Relaxed structures from a DFT study of the gas-phase silylation Pt(acac)2 + Si2H6 → Pt(SiH3)(acac) + SiH3OC(CH3)(CHC(CH3)(O)); acac: acetylacetonate

They can include metastable forms and fragments. Learned potentials proposed many of the starting structures.

A free molecule (5 C, 10 H, 2 O, 1 Pt and 1 Si atoms, singlet), relaxed in ωB97X-D3(BJ):
19
pbc="F F F"
Pt 1.116 -1.315 -0.307
C -1.287 -0.393 2.493
H -1.164 -0.988 3.408
H -2.084 -0.821 1.866
H -1.592 0.639 2.717
C -0.017 -0.413 1.705
O 0.878 -1.259 1.946
C 0.28 0.434 0.533
H 1.211 1.004 0.674
C -0.788 1.156 -0.206
C -0.322 2.254 -1.142
H -1.12 2.504 -1.853
H -0.086 3.151 -0.544
H 0.594 1.96 -1.676
O -1.972 0.889 -0.084
Si 1.404 -1.823 -2.356
H 1.836 -2.777 -0.787
H 2.633 -1.593 -3.167
H 0.48 -2.61 -3.219

The products' complex (10 C, 20 H, 4 O, 1 Pt and 2 Si atoms, singlet), relaxed in ωB97X-D3(BJ):
37
pbc="F F F"
Pt 1.139 -1.283 -0.343
C -0.718 3.123 -2.071
H -0.077 3.626 -2.812
H -1.258 3.874 -1.481
H -1.441 2.507 -2.629
C 0.12 2.223 -1.21
O 0.757 1.315 -1.944
C 0.162 2.385 0.144
H -0.419 3.227 0.521
C 0.805 1.594 1.178
C 0.719 2.133 2.58
H -0.282 1.861 2.955
H 1.476 1.654 3.215
H 0.818 3.227 2.61
O 1.377 0.502 1.014
C -2.337 -0.188 -0.778
H -3.234 -0.825 -0.857
H -1.732 -0.359 -1.681
H -2.651 0.862 -0.715
C -1.571 -0.573 0.476
O -1.608 0.146 1.464
C -0.802 -1.847 0.381
H -1.28 -2.52 -0.344
C -0.514 -2.644 1.63
C -0.159 -1.929 2.915
H 0.566 -1.122 2.736
H 0.237 -2.661 3.631
H -1.061 -1.45 3.322
O -0.54 -3.862 1.58
Si 0.878 -2.953 -1.888
H -0.298 -2.643 -2.753
H 2.059 -3.076 -2.787
H 0.644 -4.258 -1.22
Si 2.053 0.26 -1.735
H 3.165 1.103 -1.24
H 2.702 -1.214 -0.752
H 2.304 -0.212 -3.111
